Cs2LuInI6 (P4/mmm)

This crystal was modelled from Cs2LuInI6 (Fm-3m; itself a constructed crystal) by rearranging the In and Lu atoms into a pattern of space group P4/mmm.

VASP relaxed the cell in r2SCAN, with PBE PAW potentials (In_d, I, Cs_sv, Lu), a 500 eV cutoff, Gaussian smearing of 0.1 eV. A copy was also relaxed with PBEsol (VASP) and the machine-learned potential MACE-MPA-0.

Computing times, on virtual CPUs of a shared Intel Xeon server
Method | k-points | One run
r2SCAN (VASP) | 6×6×3 | not given
r2SCAN (GPAW) | 6×6×3 | 40 min on 8 CPUs
PBEsol (VASP) | 6×6×3 | not given
r2SCAN+D3(BJ) (VASP) | 6×6×3 | not given
HSE06 (VASP) | 6×6×4 | not given
MACE-MPA-0 | n/a | under 1 s on 1 CPU
One run is the wall time to compute the 10-atom cell from scratch, at fixed geometry with those k-points, plus any analysis of its bands, orbitals and charges, which differs between methods. HSE06 (VASP) takes its exact exchange from every second k-point along each axis.

A machine-learned potential finds that this structure, once disturbed, distorts and gains at least 15 meV per atom. The formation energy's elemental references include the I2 molecule.

The crystal is tetragonal (P4/mmm). Its primitive cell in extended XYZ format, in Å:
10
Lattice="6.2339 0 0 0 6.2339 0 0 0 12.6884" pbc="T T T"
In 0 0 6.344
Lu 0 0 0
I 3.117 0 6.344
I 3.117 0 0
I 0 3.117 6.344
I 0 3.117 0
I 0 0 2.894
I 0 0 9.794
Cs 3.117 3.117 3.799
Cs 3.117 3.117 8.89

Lu has 6 I at 2.89 to 3.12 Å; In has 6 I at 3.12 to 3.45 Å.

Property | Method and value
Formation energy (eV/atom) | r2SCAN gives −1.505, PBEsol gives −1.341, MACE-MPA-0 gives −1.338
Volume per atom (Å³) | r2SCAN gives 49.31, PBEsol gives 46.64, MACE-MPA-0 gives 49.51
Bulk modulus (GPa) | MACE-MPA-0 gives 10

It has no band gap in r2SCAN. It has none in HSE06 either.

At 0 K, MACE-MPA-0 finds a vibration that is very soft or unstable.